Relaxed surfaces of ThY5Co3C6 (Imm2)

Miller indices refer to the conventional cell with roughly a = 10.8 Å, b = 3.6 Å, c = 12.2 Å. A slab's termination, or an adsorbate's site, needn't be the most stable one. Unless it was free, the lattice is the bulk crystal's, which may come from another functional.

A (310) slab (48 C, 24 Co, 8 Th and 40 Y atoms), relaxed in r2SCAN:
120
Lattice="12.2887 0 0 0 15.4081 0 0 0 23.4702" pbc="T T F"
Th 10.421 2.513 7.819
Th 4.277 10.217 7.819
C 1.801 0.016 7.934
Y 4.217 0.03 7.935
C 8.03 2.543 7.905
C 10.414 5.123 7.903
Co 12.281 5.188 7.898
C 4.285 7.664 7.942
C 7.946 7.72 7.934
Y 10.361 7.734 7.935
C 1.885 10.247 7.905
C 4.269 12.827 7.903
Co 6.137 12.892 7.898
C 10.429 15.368 7.942
Co 6.163 2.525 8.008
Y 1.902 2.567 8.019
C 4.337 2.564 7.958
C 1.809 5.101 7.953
Y 4.239 5.111 7.997
Y 7.995 5.139 7.989
Co 6.13 7.627 8.049
Y 1.857 7.655 7.997
Co 0.018 10.229 8.008
Y 8.046 10.271 8.019
C 10.481 10.268 7.958
Y 1.851 12.843 7.989
C 7.953 12.805 7.953
Y 10.384 12.815 7.997
Co 12.274 15.331 8.049
Y 8.001 15.359 7.997
C 10.432 2.539 10.318
C 4.288 10.243 10.318
C 4.275 0.018 10.415
Co 6.148 0.07 10.354
Co 0.021 2.481 10.43
C 4.306 5.126 10.442
Co 6.159 5.144 10.429
C 8.04 5.127 10.428
Th 10.545 5.12 10.45
C 1.833 7.692 10.441
C 10.419 7.722 10.415
Co 0.003 7.774 10.354
Co 6.165 10.185 10.43
Co 0.014 12.848 10.429
C 1.896 12.831 10.428
Th 4.401 12.824 10.45
C 10.45 12.83 10.442
C 7.977 15.396 10.441
C 1.855 2.565 10.459
Y 4.327 2.598 10.482
Y 7.968 2.555 10.468
Y 1.839 5.127 10.491
Y 4.31 7.671 10.485
Y 7.959 7.702 10.485
Y 1.824 10.259 10.468
C 7.999 10.269 10.459
Y 10.471 10.302 10.482
Y 7.984 12.831 10.491
Y 1.815 15.406 10.485
Y 10.454 15.375 10.485
Th 4.401 0.005 13.021
C 10.45 -0.001 13.029
Y 10.471 2.527 12.988
Y 1.824 2.57 13.002
Co 6.165 2.643 13.04
C 7.999 2.559 13.011
C 1.833 5.137 13.029
Y 7.959 5.127 12.985
Y 4.31 5.158 12.985
Y 1.839 7.702 12.979
C 4.306 7.703 13.029
Co 6.159 7.685 13.041
C 8.04 7.702 13.043
Th 10.545 7.709 13.021
Y 4.327 10.231 12.988
Co 0.021 10.348 13.04
C 1.855 10.264 13.011
Y 7.968 10.274 13.002
Y 1.815 12.831 12.985
C 7.977 12.841 13.029
Y 10.454 12.862 12.985
Co 0.014 15.389 13.041
C 1.896 15.406 13.043
Y 7.984 15.406 12.979
Co 0.003 5.055 13.116
C 10.419 5.107 13.055
C 4.275 12.811 13.055
Co 6.148 12.759 13.116
C 4.288 2.586 13.152
C 10.432 10.29 13.152
Co 6.13 5.202 15.421
Co 12.274 12.906 15.421
C 7.953 0.024 15.518
Y 10.384 0.014 15.474
Co 0.018 2.6 15.462
Y 8.046 2.558 15.451
C 10.481 2.561 15.512
C 7.946 5.109 15.536
Y 10.361 5.095 15.535
Y 1.857 5.174 15.473
C 4.285 5.165 15.529
C 1.809 7.728 15.518
Y 4.239 7.718 15.474
Y 7.995 7.69 15.481
Y 1.902 10.262 15.451
C 4.337 10.265 15.512
Co 6.163 10.304 15.462
C 1.801 12.813 15.536
Y 4.217 12.799 15.535
Y 8.001 12.878 15.473
C 10.429 12.869 15.529
Y 1.851 15.394 15.481
C 4.269 0.002 15.568
C 1.885 2.582 15.565
Co 12.281 7.641 15.572
C 10.414 7.706 15.568
C 8.03 10.286 15.565
Co 6.137 15.345 15.572
Th 4.277 2.612 15.651
Th 10.421 10.316 15.651
